Relaxed point defects in HfZr4N (C2/c)

Each is one defect in a periodic cell, named by the atoms that it adds and removes. Nearby atoms may have rearranged, and its site needn't be the most stable one. Unless it was free, the lattice is the bulk crystal's, which may come from another functional.

One N vacancy (Hf12N11Zr48), relaxed in r2SCAN:
71
Lattice="3.0284 0 -11.8634 8.6426 -8.4818 -5.9165 -8.6426 -8.4818 5.9165" pbc="T T T"
N 7.351 -7.069 -14.818
Zr 6.446 -10.893 -13.88
Zr 6.446 -5.231 -13.887
Zr 7.493 -8.06 -12.789
Zr 4.532 -14.613 -12.184
Zr 4.549 -8.988 -12.155
Zr 4.561 -3.325 -12.149
N 6.586 -9.894 -11.853
Zr 5.686 -11.739 -10.923
Zr 5.692 -6.076 -10.923
Hf 2.642 -16.485 -10.38
Hf 2.647 -10.829 -10.38
Hf 2.65 -5.176 -10.383
Zr 6.739 -8.905 -9.824
Zr 3.8 -13.644 -9.184
Zr 3.792 -7.98 -9.188
Zr 3.797 -2.322 -9.186
N -1.292 -9.89 -8.897
N 5.834 -7.067 -8.894
Zr 0.75 -14.638 -8.607
Zr 0.742 -8.974 -8.611
Zr 0.746 -3.333 -8.609
Zr 4.931 -10.892 -7.955
Zr -2.252 -8.06 -8.03
Zr 4.933 -5.234 -7.952
Hf 1.895 -11.789 -7.415
Hf 1.901 -6.134 -7.415
Hf 1.893 -0.478 -7.412
Zr -1.143 -10.879 -6.872
Zr 5.981 -8.061 -6.86
Zr -1.124 -5.187 -6.855
Zr 3.039 -14.64 -6.215
Zr 3.035 -8.981 -6.223
Zr 3.036 -3.332 -6.213
N -2.043 -12.724 -5.942
N 5.074 -9.897 -5.927
Zr -0.007 -13.63 -5.64
Zr 0.011 -8.005 -5.611
Zr -0.019 -2.33 -5.646
Zr 4.171 -11.726 -4.987
Zr -2.976 -8.95 -5.024
Zr 4.176 -6.075 -4.988
Hf 1.132 -16.495 -4.446
Hf 1.137 -10.824 -4.444
Hf 1.122 -5.189 -4.449
Zr -1.904 -11.725 -3.915
Zr 5.224 -8.902 -3.896
Zr -1.848 -6.076 -3.849
Zr 2.274 -7.974 -3.251
Zr 2.281 -2.321 -3.256
Zr 2.285 -13.646 -3.241
N -2.802 -9.882 -2.975
N -2.808 -4.246 -2.982
Zr -0.759 -14.644 -2.681
Zr -0.771 -8.973 -2.691
Zr -0.767 -3.333 -2.675
Zr -3.725 -8.063 -2.036
Hf 0.377 -11.794 -1.487
Hf 0.382 -6.123 -1.486
Hf 0.392 -0.465 -1.483
Zr -2.657 -10.892 -0.945
Zr -2.666 -5.23 -0.941
N -3.56 -12.721 -0.005
N -3.564 -7.068 -0.008
Zr -1.521 -13.637 0.292
Zr -1.525 -7.978 0.283
Zr -1.522 -2.323 0.281
Zr -4.462 -8.906 0.926
Zr -3.417 -11.726 2.023
Zr -3.403 -6.073 2.021
N -4.327 -4.254 2.96
